Relaxed surfaces of Li2PbF6 (P-31m)

Miller indices refer to the conventional cell with roughly a = 5.2 Å, c = 4.5 Å. A slab's termination, or an adsorbate's site, needn't be the most stable one. Unless it was free, the lattice is the bulk crystal's, which may come from another functional.

A (0001) slab (18 F, 6 Li and 3 Pb atoms), relaxed in r2SCAN+rVV10:
27
Lattice="5.4055 0 0 -2.7028 4.6813 0 0 0 25.1829" pbc="T T F"
F 3.572 0 7.201
F 0.917 1.588 7.201
F -1.786 3.094 7.201
Pb 0 0 8.169
Li 2.703 1.56 8.249
Li 0 3.121 8.249
F 1.81 0 9.199
F -0.905 1.568 9.199
F 1.798 3.113 9.199
F 3.583 0 11.592
F 0.911 1.578 11.592
F -1.792 3.103 11.592
Pb 0 0 12.591
Li 2.703 1.56 12.591
Li 0 3.121 12.591
F 1.822 0 13.591
F -0.911 1.578 13.591
F 1.792 3.103 13.591
F 3.595 0 15.984
F 0.905 1.568 15.984
F -1.798 3.113 15.984
Li 2.703 1.56 16.933
Li 0 3.121 16.933
Pb 0 0 17.014
F 1.833 0 17.982
F -0.917 1.588 17.982
F 1.786 3.094 17.982

A (10-12) slab (36 F, 12 Li and 6 Pb atoms), relaxed in r2SCAN+rVV10:
54
Lattice="5.4055 0 0 0 10.3373 0 0 0 27.49" pbc="T T F"
F 1.124 0.974 7.264
F 3.602 9.879 7.831
Li 2.716 1.254 8.256
F 0.921 8.505 8.546
Pb 0.017 0.037 8.725
F 4.36 1.779 9.005
F 3.613 7.116 9.187
Li 2.711 8.94 9.488
F 1.81 0.407 9.748
F 0.871 5.67 9.842
Li 5.401 7.568 10.122
F 4.51 9.369 10.32
F 3.594 4.232 10.503
Pb 2.696 6.088 10.738
F 1.792 7.939 11.01
F 0.905 2.856 11.156
Li 5.398 4.69 11.43
F 4.512 6.509 11.661
F 3.567 1.438 11.854
Li 2.698 3.282 12.11
F 1.788 5.088 12.323
F 0.91 0 12.523
Pb 5.4 1.851 12.736
F 4.497 3.712 12.97
F 3.617 8.955 13.169
Li 2.699 0.441 13.411
F 1.808 2.292 13.648
F 0.895 7.52 13.842
Li 0.003 9.371 14.079
F 4.492 0.858 14.321
F 3.612 6.1 14.521
Pb 2.709 7.961 14.754
F 1.793 9.812 14.967
F 0.915 4.724 15.167
Li 0.005 6.531 15.38
F 4.542 8.374 15.636
F 3.596 3.303 15.829
Li 2.71 5.122 16.06
F 1.798 6.956 16.334
F 0.911 1.873 16.48
Pb 0.007 3.724 16.752
F 4.514 5.581 16.988
F 3.598 0.443 17.17
Li 2.707 2.244 17.368
F 1.832 4.143 17.648
F 0.893 9.405 17.742
Li 5.397 0.872 18.002
F 4.495 2.696 18.303
F 3.748 8.033 18.485
Pb 2.686 9.775 18.765
F 1.782 1.307 18.944
Li 5.392 8.559 19.234
F 4.506 10.271 19.659
F 1.579 8.839 20.226

A (0001) slab (30 F, 10 Li and 5 Pb atoms), relaxed in r2SCAN+rVV10 with the first 15 atoms held:
45
Lattice="5.4055 0 0 -2.7028 4.6813 0 0 0 33.9467" pbc="T T F"
F 1.822 0 13.591
F -0.911 1.578 13.591
F 1.792 3.104 13.591
F 3.584 0 15.974
F 0.911 1.578 15.974
F -1.792 3.104 15.974
Pb 0 0 16.973
Li 2.703 1.56 16.973
Li 0 3.121 16.973
F 1.822 0 17.973
F -0.911 1.578 17.973
F 1.792 3.104 17.973
F 3.584 0 20.356
F 0.911 1.578 20.356
F -1.792 3.104 20.356
F 3.57 0 7.203
F 0.918 1.589 7.203
F -1.785 3.092 7.203
Pb 0 0 8.168
Li 2.703 1.56 8.253
Li 0 3.121 8.253
F 1.808 0 9.202
F -0.904 1.566 9.202
F 1.799 3.115 9.202
F 3.582 0 11.593
F 0.912 1.579 11.593
F -1.791 3.102 11.593
Pb 0 0 12.59
Li 2.703 1.56 12.592
Li 0 3.121 12.592
Pb 0 0 21.356
Li 2.703 1.56 21.354
Li 0 3.121 21.354
F 1.823 0 22.354
F -0.912 1.579 22.354
F 1.791 3.102 22.354
F 3.597 0 24.745
F 0.904 1.566 24.745
F -1.799 3.115 24.745
Li 2.703 1.56 25.694
Li 0 3.121 25.694
Pb 0 0 25.778
F 1.835 0 26.743
F -0.918 1.589 26.743
F 1.785 3.092 26.743
